Relaxed structures from a DFT study of Ta(NMe2)5 adsorbed on bare Ge(100), with buckled dimers (p(2×2))

They can include metastable forms and reference structures, such as a clean host or a free molecule. Learned potentials proposed many of the starting structures, and made any amorphous part.

A slab (C10Ge56H46N5Ta), relaxed in r2SCAN+rVV10 with the first 32 atoms held:
118
Lattice="11.3135 0 0 0 11.3135 0 0 0 34" pbc="T T F"
H 3.683 0.842 5.007
H 9.322 0.855 5
H 4.815 1.974 5.007
H 10.459 1.992 5
H 0.855 3.665 5
H 6.498 3.683 5.007
H 1.992 4.802 5
H 7.63 4.815 5.007
H 3.665 6.511 5
H 9.34 6.498 5.007
H 4.802 7.649 5
H 10.472 7.63 5.007
H 0.842 9.34 5.007
H 6.511 9.322 5
H 1.974 10.472 5.007
H 7.649 10.459 5
Ge 2.828 0 5.938
Ge 8.485 0 5.938
Ge 0 2.828 5.938
Ge 5.657 2.828 5.938
Ge 2.828 5.657 5.938
Ge 8.485 5.657 5.938
Ge 0 8.485 5.938
Ge 5.657 8.485 5.938
Ge 1.414 1.414 7.353
Ge 7.071 1.414 7.353
Ge 4.243 4.243 7.353
Ge 9.899 4.243 7.353
Ge 1.414 7.071 7.353
Ge 7.071 7.071 7.353
Ge 4.243 9.899 7.353
Ge 9.899 9.899 7.353
Ge 8.523 2.791 8.75
Ge 11.303 0.012 8.755
Ge 2.785 2.872 8.766
Ge 0.01 5.651 8.764
Ge 5.651 5.664 8.761
Ge 2.886 8.428 8.751
Ge 8.442 8.526 8.766
Ge 5.662 11.304 8.765
Ge 1.448 9.872 10.046
Ge 4.236 1.45 10.093
Ge 7.099 4.222 10.081
Ge 9.87 7.08 10.093
Ge 9.911 1.405 10.244
Ge 1.399 4.274 10.271
Ge 4.269 7.043 10.271
Ge 7.038 9.91 10.269
Ge 0.02 8.491 11.434
Ge 2.829 11.3 11.441
Ge 5.649 2.866 11.476
Ge 8.463 5.664 11.482
Ge 8.46 0.032 11.692
Ge 11.279 2.854 11.706
Ge 2.848 5.649 11.745
Ge 5.669 8.455 11.747
Ge 1.533 1.442 12.992
Ge 1.44 7.228 13.048
Ge 9.875 9.786 12.979
Ge 7.083 1.585 13.053
Ge 4.29 4.119 13.077
Ge 9.707 4.208 13.079
Ge 7.207 7.016 13.08
Ge 4.072 9.845 13.052
Ge 4.943 0.679 13.779
Ge 10.603 6.365 13.795
Ge 0.669 10.645 13.815
Ge 6.236 5.069 14.33
Ge 3.25 2.354 14.537
Ge 8.955 8.095 14.543
Ge 8.04 3.225 14.708
Ge 2.341 8.953 14.662
H 5.196 7.654 15.078
H 3.546 6.079 15.336
C 5.616 7.297 16.026
H 3.844 4.5 16.086
N 5.516 5.823 16.12
H 6.648 7.643 16.082
H 9.312 5.214 16.213
C 4.058 5.562 16.158
H 5.22 1.691 16.582
H 8.14 6.458 16.618
H 5.034 7.753 16.829
C 8.821 5.725 17.052
H 3.634 5.961 17.092
H 6.798 2.236 17.159
C 5.759 2.072 17.457
H 3.16 2.794 17.457
H 9.422 3.16 17.539
H 9.586 6.272 17.619
N 5.144 3.31 17.912
N 8.126 4.771 17.891
H 5.727 1.299 18.237
C 3.762 3.129 18.312
Ta 6.216 4.911 18.259
C 9.023 3.738 18.382
H 7.367 7.738 18.365
H 5.93 8.734 18.604
H 3.335 4.065 18.68
H 9.865 4.19 18.92
N 5.654 6.671 18.983
C 6.478 7.863 18.986
H 3.673 2.377 19.107
H 8.5 3.06 19.054
H 3.815 7.593 19.445
C 4.488 6.812 19.826
H 3.925 5.878 19.875
H 6.809 8.103 20.007
H 5.563 2.337 20.089
N 6.455 4.238 20.154
H 7.469 6.009 20.692
C 6.151 2.958 20.756
H 4.773 7.081 20.853
H 7.069 2.407 21.013
C 7.201 5.04 21.11
H 8.131 4.532 21.402
H 5.591 3.087 21.693
H 6.622 5.206 22.029

A slab (C10Ge56H46N5Ta), relaxed in r2SCAN+rVV10 with the first 32 atoms held:
118
Lattice="11.3135 0 0 0 11.3135 0 0 0 34" pbc="T T F"
H 3.683 0.842 5.007
H 9.322 0.855 5
H 4.815 1.974 5.007
H 10.459 1.992 5
H 0.855 3.665 5
H 6.498 3.683 5.007
H 1.992 4.802 5
H 7.63 4.815 5.007
H 3.665 6.511 5
H 9.34 6.498 5.007
H 4.802 7.649 5
H 10.472 7.63 5.007
H 0.842 9.34 5.007
H 6.511 9.322 5
H 1.974 10.472 5.007
H 7.649 10.459 5
Ge 2.828 0 5.938
Ge 8.485 0 5.938
Ge 0 2.828 5.938
Ge 5.657 2.828 5.938
Ge 2.828 5.657 5.938
Ge 8.485 5.657 5.938
Ge 0 8.485 5.938
Ge 5.657 8.485 5.938
Ge 1.414 1.414 7.353
Ge 7.071 1.414 7.353
Ge 4.243 4.243 7.353
Ge 9.899 4.243 7.353
Ge 1.414 7.071 7.353
Ge 7.071 7.071 7.353
Ge 4.243 9.899 7.353
Ge 9.899 9.899 7.353
Ge 11.301 0.01 8.751
Ge 8.524 2.79 8.75
Ge 2.787 2.873 8.766
Ge 0.008 5.653 8.768
Ge 5.653 5.662 8.761
Ge 2.887 8.428 8.751
Ge 8.442 8.526 8.768
Ge 5.661 11.303 8.762
Ge 1.442 9.869 10.042
Ge 4.232 1.443 10.09
Ge 7.096 4.216 10.082
Ge 9.861 7.076 10.101
Ge 9.911 1.4 10.242
Ge 1.406 4.28 10.272
Ge 4.272 7.044 10.27
Ge 7.037 9.914 10.268
Ge 0.023 8.483 11.436
Ge 2.816 11.301 11.432
Ge 5.654 2.845 11.475
Ge 8.444 5.666 11.493
Ge 8.458 0.03 11.699
Ge 11.284 2.853 11.691
Ge 5.655 8.475 11.748
Ge 2.87 5.644 11.751
Ge 1.537 1.455 12.986
Ge 1.471 7.239 13.048
Ge 9.871 9.777 12.979
Ge 4.066 9.882 13.047
Ge 7.099 1.592 13.073
Ge 4.326 4.114 13.077
Ge 9.72 4.202 13.062
Ge 7.193 7.048 13.091
Ge 4.943 0.715 13.803
Ge 10.644 6.34 13.758
Ge 0.652 10.669 13.806
Ge 6.291 5.085 14.316
Ge 8.997 8.033 14.515
Ge 3.235 2.375 14.557
Ge 8.081 3.242 14.714
Ge 2.324 8.995 14.653
H 4.226 6.944 15.097
H 6.524 9.321 15.24
H 3.529 5.35 15.354
C 4.155 6.124 15.812
H 5.185 8.379 15.899
N 5.5 5.596 16.137
C 5.973 9.082 16.159
H 4.587 3.67 16.282
H 9.504 4.913 16.484
H 5.494 10.002 16.521
H 8.429 9.846 16.62
H 3.64 6.474 16.706
C 5.298 4.299 16.829
H 9.349 6.644 16.831
H 6.24 3.761 16.904
N 6.873 8.549 17.17
C 9.312 5.648 17.279
C 7.883 9.536 17.519
H 4.872 4.451 17.828
N 8.015 5.403 17.889
H 3.968 8.405 17.886
H 8.191 3.313 17.958
H 10.121 5.562 18.018
Ta 6.604 6.783 17.966
H 7.405 10.424 17.955
H 8.6 9.128 18.228
C 8.002 4.159 18.632
H 2.808 7.267 18.573
C 3.787 7.74 18.732
N 4.836 6.747 18.871
H 7.039 3.994 19.118
H 8.781 4.152 19.407
H 3.709 8.355 19.64
N 7.44 7.393 19.702
H 9.19 6.232 19.797
H 3.692 5.281 19.871
C 4.603 5.881 20.006
H 5.894 8.796 20.021
H 5.437 5.193 20.157
C 8.707 7.052 20.314
H 9.396 7.911 20.306
C 6.818 8.453 20.482
H 7.491 9.317 20.566
H 4.487 6.466 20.93
H 8.57 6.769 21.368
H 6.599 8.116 21.505

A slab (C10Ge56H46N5Ta), relaxed in r2SCAN+rVV10 with the first 32 atoms held:
118
Lattice="11.3135 0 0 0 11.3135 0 0 0 34" pbc="T T F"
H 3.683 0.842 5.007
H 9.322 0.855 5
H 4.815 1.974 5.007
H 10.459 1.992 5
H 0.855 3.665 5
H 6.498 3.683 5.007
H 1.992 4.802 5
H 7.63 4.815 5.007
H 3.665 6.511 5
H 9.34 6.498 5.007
H 4.802 7.649 5
H 10.472 7.63 5.007
H 0.842 9.34 5.007
H 6.511 9.322 5
H 1.974 10.472 5.007
H 7.649 10.459 5
Ge 2.828 0 5.938
Ge 8.485 0 5.938
Ge 0 2.828 5.938
Ge 5.657 2.828 5.938
Ge 2.828 5.657 5.938
Ge 8.485 5.657 5.938
Ge 0 8.485 5.938
Ge 5.657 8.485 5.938
Ge 1.414 1.414 7.353
Ge 7.071 1.414 7.353
Ge 4.243 4.243 7.353
Ge 9.899 4.243 7.353
Ge 1.414 7.071 7.353
Ge 7.071 7.071 7.353
Ge 4.243 9.899 7.353
Ge 9.899 9.899 7.353
Ge 11.302 0.011 8.757
Ge 8.527 2.785 8.761
Ge 2.786 2.872 8.76
Ge 0.018 5.641 8.757
Ge 5.644 5.668 8.754
Ge 2.868 8.445 8.762
Ge 8.451 8.521 8.76
Ge 5.664 11.306 8.765
Ge 4.213 1.437 10.09
Ge 7.086 4.227 10.071
Ge 9.889 7.076 10.076
Ge 1.418 9.873 10.081
Ge 9.925 1.395 10.264
Ge 1.399 4.26 10.268
Ge 4.263 7.049 10.259
Ge 7.061 9.917 10.254
Ge 8.494 5.644 11.446
Ge 5.655 2.84 11.464
Ge 11.31 8.468 11.469
Ge 2.806 11.309 11.465
Ge -0.001 2.831 11.729
Ge 2.834 5.657 11.728
Ge 5.668 8.483 11.705
Ge 8.493 11.308 11.715
Ge 7.106 1.574 13.033
Ge 9.738 4.225 13.043
Ge 7.234 7.074 13.012
Ge 9.889 9.743 13.047
Ge 4.101 9.881 13.021
Ge 1.569 1.45 13.077
Ge 4.22 4.09 13.069
Ge 1.464 7.243 13.055
Ge 4.962 0.711 13.811
Ge 6.352 4.965 13.895
Ge 10.677 6.316 13.914
Ge 0.712 10.619 13.883
Ge 8.942 8.006 14.592
Ge 3.28 2.389 14.68
Ge 8.065 3.24 14.667
Ge 2.444 8.924 14.654
H 6.472 10.132 15.07
H 8.09 10.616 15.594
H 6.105 5.714 15.918
H 10.923 5.965 15.917
C 7.063 10.475 15.937
H 5.857 7.479 16.026
H 11.09 10.608 16.056
H 6.671 0.148 16.237
H 9.252 5.489 16.357
H 0.018 8.896 16.471
C 6.005 6.586 16.63
C 10.195 5.797 16.807
H 4.875 9.421 16.886
C 11.075 9.865 16.895
N 6.99 9.538 17.029
H 9.416 0.585 17.14
H 5.087 6.359 17.193
H 10.657 4.944 17.323
H 7.496 4.593 17.512
N 7.157 6.685 17.466
N 9.79 9.846 17.521
N 10.071 6.942 17.61
C 5.67 9.583 17.631
H 0.569 10.184 17.571
Ta 8.449 8.287 17.677
H 0.855 7.219 17.791
C 9.439 11.183 17.976
H 5.487 10.568 18.086
C 7.345 5.441 18.198
C 11.266 7.136 18.416
H 5.56 8.826 18.406
H 8.461 11.186 18.455
H 10.181 0.245 18.695
H 6.458 5.205 18.803
H 8.208 5.509 18.86
H 11.191 8.043 19.013
H 0.103 6.287 19.096
N 8.221 8.411 19.657
H 6.415 7.336 19.774
H 9.955 9.551 20.015
C 7.12 7.851 20.422
C 9.14 9.082 20.562
H 6.582 8.642 20.963
H 8.619 9.86 21.138
H 7.487 7.135 21.17
H 9.567 8.372 21.283

A slab (C10Ge56H46N5Ta), relaxed in r2SCAN+rVV10 with the first 32 atoms held:
118
Lattice="11.3135 0 0 0 11.3135 0 0 0 34" pbc="T T F"
H 3.683 0.842 5.007
H 9.322 0.855 5
H 4.815 1.974 5.007
H 10.459 1.992 5
H 0.855 3.665 5
H 6.498 3.683 5.007
H 1.992 4.802 5
H 7.63 4.815 5.007
H 3.665 6.511 5
H 9.34 6.498 5.007
H 4.802 7.649 5
H 10.472 7.63 5.007
H 0.842 9.34 5.007
H 6.511 9.322 5
H 1.974 10.472 5.007
H 7.649 10.459 5
Ge 2.828 0 5.938
Ge 8.485 0 5.938
Ge 0 2.828 5.938
Ge 5.657 2.828 5.938
Ge 2.828 5.657 5.938
Ge 8.485 5.657 5.938
Ge 0 8.485 5.938
Ge 5.657 8.485 5.938
Ge 1.414 1.414 7.353
Ge 7.071 1.414 7.353
Ge 4.243 4.243 7.353
Ge 9.899 4.243 7.353
Ge 1.414 7.071 7.353
Ge 7.071 7.071 7.353
Ge 4.243 9.899 7.353
Ge 9.899 9.899 7.353
Ge 11.297 0.015 8.757
Ge 8.529 2.784 8.761
Ge 2.787 2.871 8.761
Ge 0.012 5.645 8.758
Ge 5.65 5.664 8.766
Ge 2.864 8.448 8.76
Ge 8.446 8.525 8.763
Ge 5.67 11.302 8.755
Ge 4.227 1.429 10.072
Ge 7.101 4.219 10.091
Ge 9.896 7.096 10.082
Ge 1.425 9.893 10.077
Ge 9.916 1.396 10.269
Ge 1.389 4.26 10.264
Ge 4.254 7.053 10.255
Ge 7.052 9.921 10.26
Ge 2.82 0.011 11.449
Ge 5.659 2.814 11.465
Ge 8.509 5.66 11.466
Ge 0.006 8.501 11.47
Ge 0.003 2.824 11.732
Ge 2.823 5.66 11.716
Ge 5.649 8.486 11.707
Ge 8.482 11.311 11.729
Ge 1.577 1.431 13.048
Ge 4.211 4.081 13.034
Ge 7.216 7.089 13.024
Ge 1.427 7.225 13.046
Ge 4.082 9.893 13.014
Ge 7.096 1.565 13.07
Ge 9.746 4.206 13.078
Ge 9.854 9.727 13.057
Ge 6.355 4.945 13.812
Ge 4.962 0.692 13.894
Ge 10.605 6.35 13.884
Ge 0.643 10.65 13.918
Ge 2.376 8.958 14.594
Ge 3.252 2.417 14.672
Ge 8.036 3.267 14.681
Ge 8.875 8.046 14.657
H 4.84 6.839 15.06
H 3.227 6.345 15.591
C 4.255 6.488 15.928
H 0.398 10.987 15.936
H 5.184 11.256 15.945
H 0.244 6.334 16.042
H 5.454 9.495 16.039
H 4.653 5.502 16.219
H 2.066 0.146 16.383
H 11.302 8.041 16.473
C 5.3 10.382 16.65
C 1.122 11.149 16.828
C 0.252 7.069 16.888
H 6.445 7.55 16.861
N 4.332 7.419 17.026
H 1.918 5.044 17.129
H 6.22 10.616 17.208
H 0.659 0.683 17.351
N 1.535 7.092 17.517
N 4.156 10.262 17.496
H 3.807 1.038 17.575
H 10.758 6.737 17.559
C 5.659 7.378 17.613
N 1.244 9.996 17.623
Ta 2.868 8.656 17.688
H 10.459 9.711 17.791
C 1.89 5.755 17.968
H 5.853 6.392 18.061
C 3.965 0.181 18.247
H 2.868 5.755 18.449
H 5.773 8.132 18.391
C 0.045 9.793 18.421
H 1.149 5.374 18.685
H 3.105 0.099 18.912
H 4.853 0.411 18.851
H 0.12 8.883 19.013
H 11.202 10.638 19.105
N 3.09 8.511 19.666
H 4.903 9.574 19.801
H 1.348 7.378 20.01
C 4.196 9.05 20.439
C 2.163 7.838 20.562
H 4.73 8.246 20.964
H 2.678 7.053 21.135
H 3.834 9.753 21.203
H 1.739 8.546 21.288

A slab (C10Ge56H46N5Ta), relaxed in r2SCAN+rVV10 with the first 32 atoms held:
118
Lattice="11.3135 0 0 0 11.3135 0 0 0 34" pbc="T T F"
H 3.683 0.842 5.007
H 9.322 0.855 5
H 4.815 1.974 5.007
H 10.459 1.992 5
H 0.855 3.665 5
H 6.498 3.683 5.007
H 1.992 4.802 5
H 7.63 4.815 5.007
H 3.665 6.511 5
H 9.34 6.498 5.007
H 4.802 7.649 5
H 10.472 7.63 5.007
H 0.842 9.34 5.007
H 6.511 9.322 5
H 1.974 10.472 5.007
H 7.649 10.459 5
Ge 2.828 0 5.938
Ge 8.485 0 5.938
Ge 0 2.828 5.938
Ge 5.657 2.828 5.938
Ge 2.828 5.657 5.938
Ge 8.485 5.657 5.938
Ge 0 8.485 5.938
Ge 5.657 8.485 5.938
Ge 1.414 1.414 7.353
Ge 7.071 1.414 7.353
Ge 4.243 4.243 7.353
Ge 9.899 4.243 7.353
Ge 1.414 7.071 7.353
Ge 7.071 7.071 7.353
Ge 4.243 9.899 7.353
Ge 9.899 9.899 7.353
Ge 11.297 0.012 8.749
Ge 8.52 2.794 8.763
Ge 2.788 2.869 8.758
Ge 0.018 5.645 8.76
Ge 5.652 5.671 8.759
Ge 2.876 8.437 8.764
Ge 8.445 8.522 8.761
Ge 5.663 11.301 8.764
Ge 4.235 1.448 10.084
Ge 7.092 4.236 10.092
Ge 9.879 7.078 10.08
Ge 1.426 9.884 10.062
Ge 9.911 1.387 10.249
Ge 1.411 4.27 10.263
Ge 4.273 7.046 10.272
Ge 7.043 9.902 10.262
Ge 2.818 0 11.44
Ge -0.001 8.487 11.447
Ge 5.621 2.882 11.467
Ge 8.485 5.678 11.484
Ge 8.447 0.013 11.703
Ge 11.307 2.828 11.687
Ge 2.871 5.633 11.738
Ge 5.67 8.469 11.751
Ge 1.564 1.466 13.025
Ge 7.067 1.6 13.012
Ge 9.711 4.15 13.032
Ge 1.47 7.236 13.006
Ge 9.874 9.784 13.027
Ge 4.073 9.888 13.035
Ge 4.306 4.135 13.109
Ge 7.169 6.976 13.087
Ge 4.912 0.747 13.791
Ge 10.713 6.229 13.793
Ge 0.692 10.652 13.808
Ge 6.309 5.017 14.328
Ge 9.013 7.937 14.471
Ge 3.243 2.423 14.637
Ge 2.358 8.952 14.639
Ge 8.081 3.181 14.683
H 6.594 9.023 15.05
H 6.614 10.791 15.105
H 4.864 7.345 15.246
C 6.564 9.88 15.722
H 3.749 6.07 15.767
H 11.282 5.859 15.886
N 5.834 5.661 16.039
C 4.706 6.572 16.003
H 5.588 9.881 16.233
H 9.981 11.295 16.211
H 0.435 11.194 16.39
H 9.161 4.982 16.572
H 0.571 7.393 16.564
N 7.655 9.858 16.656
C 0.008 6.492 16.811
H 4.724 4.051 16.914
C 10.785 11.084 16.915
H 7.611 0.622 17.021
H 4.583 7.072 16.973
H 6.492 3.953 17.067
C 5.644 4.642 17.058
Ta 9.105 8.585 17.184
N 10.006 6.776 17.308
C 9.27 5.541 17.515
H 0.585 5.888 17.526
N 10.672 9.741 17.462
C 7.54 10.989 17.576
H 10.767 0.529 17.708
H 1.414 9.511 17.838
H 8.269 5.744 17.895
H 5.579 5.117 18.046
H 6.576 10.974 18.102
H 9.802 4.887 18.219
H 6.165 8.605 18.191
H 8.332 10.977 18.329
C 0.457 9.45 18.373
H 0.36 8.448 18.789
N 8.104 8.141 18.856
C 6.67 8.197 19.064
H 6.266 7.19 19.242
H 0.479 10.172 19.199
H 9.837 7.526 19.884
H 6.419 8.807 19.943
C 8.759 7.588 20.028
H 8.39 6.577 20.25
H 8.563 8.211 20.91
